Computed properties of In2AlGa3Se6 (Cm)

This crystal was modelled from InGa2Te3 (C2/m; itself a constructed crystal) by replacing Te by Se, then replacing 25% of the Ga by Al in an ordered pattern.

How was it computed?
Structure relaxed by HSE06+D3 in the program VASP. Relaxed separately: r2SCAN+D3(BJ) (VASP).

Computing times, on virtual CPUs of a shared Intel Xeon server
Method | k-points | One run
HSE06+D3 (VASP) | 3×3×2 | 5.2 min on 16 CPUs
r2SCAN+D3(BJ) (VASP) | 6×6×3 | 3.8 min on 4 CPUs
MGGAC (VASP) | 6×6×3 | 22 min on 2 CPUs
One run is the wall time to compute the 12-atom cell from scratch, at fixed geometry with those k-points, plus any analysis of its bands, orbitals and charges, which differs between methods. Semilocal runs correct the energies, forces and stresses of HSE06+D3 (VASP) for a coarse k-mesh, and a single run's time leaves them out.

HSE06+D3 (VASP): In tests on layered crystals, this functional mostly had a layer's own lattice within 1%, but put the layers 2 to 3% too far apart. The HSE06+D3 k-mesh is coarse, which can put its gap about 0.1 eV off.

Where are the atoms?
data_In2AlGa3Se6
_symmetry_space_group_name_H-M 'Cm'
_symmetry_Int_Tables_number 8
_cell_length_a 17.218
_cell_length_b 3.836
_cell_length_c 10.219
_cell_angle_alpha 90
_cell_angle_beta 106.8
_cell_angle_gamma 90
loop_
_atom_site_label
_atom_site_fract_x
_atom_site_fract_y
_atom_site_fract_z
Al1 0.7499 0 0.7171
Ga1 0.2496 0 0.2879
Ga2 0.5642 0 0.0907
Ga3 0.4359 0 0.9065
In1 0.8547 0 0.5725
In2 0.1445 0 0.4267
Se1 0.8491 0 0.9384
Se2 0.1504 0 0.0605
Se3 0.8417 0 0.307
Se4 0.1594 0 0.6933
Se5 0.5407 0 0.3186
Se6 0.4599 0 0.6808

What does the calculation predict?
Property | Method and value
Band gap (eV) | HSE06+D3 gives 1.95, r2SCAN+D3(BJ) gives 1.52
Formation energy (eV/atom) | r2SCAN+D3(BJ) gives −0.661
Volume per atom (Å³) | HSE06+D3 gives 26.92, r2SCAN+D3(BJ) gives 26.38

Rev-vdW-DF2 in the program VASP disagrees on the band gap, giving 0.93 eV. The machine-learned potential PET-OMAD-S+D3(BJ) disagrees on the volume per atom, giving 24.18 Å³.

What is known of its stability?
At 0 K, the machine-learned potential PET-OMAD-S+D3(BJ) finds no imaginary vibration in a supercell of 24 atoms. Its HSE06+D3 energy of mixing from InGa2Se3 and InAl2Se3 in the C2/m structure is −3 meV/atom.